Relaxed surfaces of NaTc3Sb2 (C2/m)

Miller indices refer to the conventional cell with roughly a = 12.4 Å, b = 4.2 Å, c = 10.1 Å, beta = 109.3°. A slab's termination, or an adsorbate's site, needn't be the most stable one. Unless it was free, the lattice is the bulk crystal's, which may come from another functional.

A (001) slab with Sb4Tc6 beyond the crystal's formula (6 Na, 16 Sb and 24 Tc atoms), relaxed in r2SCAN:
46
Lattice="6.556 0 0 2.5361 7.7508 0 0 0 33.8994" pbc="T T F"
Na 5.908 2.359 7.799
Sb 3.541 0.932 9.244
Sb 1.725 3.787 9.243
Sb 4.873 4.906 9.248
Sb 2.927 7.559 9.25
Tc 1.393 1.693 11.161
Tc 3.866 3.026 11.159
Tc 2.656 5.565 11.18
Tc 5.139 6.903 11.175
Tc 5.272 0.421 11.28
Tc 6.548 4.295 11.28
Tc 5.912 2.358 12.619
Tc 7.18 6.233 12.633
Tc 3.241 1.093 12.733
Tc 2.021 3.624 12.746
Tc 4.51 4.957 12.738
Tc 3.289 7.512 12.751
Sb 4.21 2.913 14.62
Sb 5.468 6.795 14.62
Sb 1.031 1.81 14.662
Sb 2.31 5.68 14.661
Na 5.056 0.489 16.479
Na 6.325 4.371 16.482
Na 2.767 3.38 17.417
Na 4.036 7.262 17.421
Sb 6.782 2.071 19.239
Sb 8.061 5.94 19.237
Sb 3.624 0.956 19.28
Sb 4.882 4.837 19.28
Tc 5.803 0.239 21.148
Tc 4.583 2.794 21.161
Tc 7.071 4.127 21.153
Tc 5.851 6.658 21.166
Tc 1.912 1.518 21.267
Tc 3.18 5.393 21.28
Tc 2.544 3.455 22.62
Tc 3.82 7.33 22.619
Tc 3.953 0.848 22.724
Tc 6.436 2.185 22.719
Tc 5.226 4.725 22.741
Tc 7.699 6.058 22.739
Sb 6.165 0.191 24.65
Sb 4.219 2.845 24.651
Sb 7.368 3.964 24.656
Sb 5.551 6.819 24.655
Na 3.184 5.392 26.101

A (001) slab with Sb6Tc6 beyond the crystal's formula (6 Na, 18 Sb and 24 Tc atoms), relaxed in r2SCAN:
48
Lattice="4.0776 0 0 0 12.4619 0 0 0 33.8994" pbc="T T F"
Na 0 4.754 7.647
Sb 0 0.807 9.09
Sb 0 8.697 9.094
Sb 2.039 10.981 9.077
Sb 2.039 3.106 9.346
Sb 2.039 6.402 9.347
Tc 2.039 0.684 11.047
Tc 2.039 8.82 11.05
Tc 0 10.983 11.065
Tc 0 2.643 11.227
Tc 0 6.862 11.235
Tc 2.039 4.755 11.424
Tc 2.039 10.989 12.492
Tc 0 0.609 12.677
Tc 0 8.896 12.678
Tc 2.039 2.543 12.829
Tc 0 4.753 12.808
Tc 2.039 6.963 12.842
Sb 2.039 0.224 14.58
Sb 2.039 9.29 14.556
Sb 0 2.811 14.691
Sb 0 6.667 14.724
Na 2.039 4.629 16.224
Na 0 10.877 16.508
Na 2.039 7.816 17.391
Na 0 1.602 17.675
Sb 2.039 3.42 19.208
Sb 2.039 12.026 19.175
Sb 0 6.007 19.32
Sb 0 9.403 19.344
Tc 2.039 1.478 21.092
Tc 0 3.688 21.07
Tc 0 11.73 21.057
Tc 2.039 5.622 21.222
Tc 2.039 9.797 21.221
Tc 0 7.704 21.407
Tc 0 1.476 22.475
Tc 2.039 3.587 22.673
Tc 2.039 11.831 22.665
Tc 2.039 7.71 22.835
Tc 0 9.873 22.849
Tc 0 5.547 22.852
Sb 0 3.125 24.554
Sb 0 12.291 24.552
Sb 2.039 5.424 24.81
Sb 0 7.712 24.823
Sb 2.039 9.996 24.806
Na 2.039 1.477 26.252

A (001) slab (4 Na, 8 Sb and 12 Tc atoms), relaxed in r2SCAN:
24
Lattice="4.0776 0 0 -2.0388 6.2309 0 0 0 33.8994" pbc="T T F"
Na 0 4.9 7.85
Sb 0 0.482 9.248
Sb 2.039 3.086 9.248
Tc 0 2.754 11.148
Tc 2.039 0.801 11.154
Tc 2.039 4.897 11.255
Tc 0 4.898 12.619
Tc 0 0.802 12.741
Tc 2.039 2.758 12.725
Sb 0 3.101 14.611
Sb 2.039 0.434 14.653
Na 2.039 4.654 16.487
Na 0 1.577 17.412
Sb 0 5.797 19.246
Sb 2.039 3.13 19.289
Tc 0 3.473 21.175
Tc 2.039 5.429 21.159
Tc 2.039 1.333 21.28
Tc 0 1.334 22.644
Tc 0 5.429 22.746
Tc 2.039 3.477 22.751
Sb 0 3.145 24.652
Sb 2.039 5.749 24.651
Na 2.039 1.331 26.049

A (001) slab with Sb4Tc6 beyond the crystal's formula (2 Na, 8 Sb and 12 Tc atoms), relaxed in r2SCAN:
22
Lattice="4.0776 0 0 -2.0388 6.2309 0 0 0 30.2513" pbc="T T F"
Sb 0 0.47 7.405
Sb 2.039 3.121 7.404
Tc 2.039 0.824 9.342
Tc 0 2.762 9.339
Tc 2.039 4.91 9.453
Tc 0 4.913 10.792
Tc 0 0.821 10.922
Tc 2.039 2.767 10.909
Sb 2.039 0.441 12.834
Sb 0 3.123 12.79
Na 2.039 4.653 14.678
Na 0 1.578 15.573
Sb 0 5.79 17.417
Sb 2.039 3.108 17.461
Tc 0 3.464 19.342
Tc 2.039 5.41 19.329
Tc 2.039 1.318 19.459
Tc 0 1.321 20.798
Tc 2.039 3.469 20.912
Tc 0 5.407 20.909
Sb 0 3.11 22.847
Sb 2.039 5.761 22.846

A (001) slab with Na2 beyond the crystal's formula (6 Na, 8 Sb and 12 Tc atoms), relaxed in r2SCAN:
26
Lattice="4.0776 0 0 0 12.4619 0 0 0 25.7677" pbc="T T F"
Na 0 10.94 7.827
Na 2.039 7.463 8.739
Na 0 1.531 9.1
Sb 2.039 3.332 10.165
Sb 0 5.818 10.249
Sb 2.039 11.925 10.157
Sb 0 9.257 10.289
Tc 0 3.51 12.047
Tc 0 11.633 12.024
Tc 2.039 1.365 12.072
Tc 2.039 5.466 12.132
Tc 2.039 9.674 12.144
Tc 0 7.553 12.308
Tc 0 1.36 13.459
Tc 2.039 3.447 13.636
Tc 2.039 11.701 13.624
Tc 0 5.404 13.721
Tc 2.039 7.548 13.696
Tc 0 9.742 13.744
Sb 0 3.095 15.519
Sb 0 12.118 15.479
Sb 2.039 5.581 15.603
Sb 2.039 9.45 15.611
Na 0 7.382 16.668
Na 2.039 1.45 17.028
Na 0 10.435 17.94
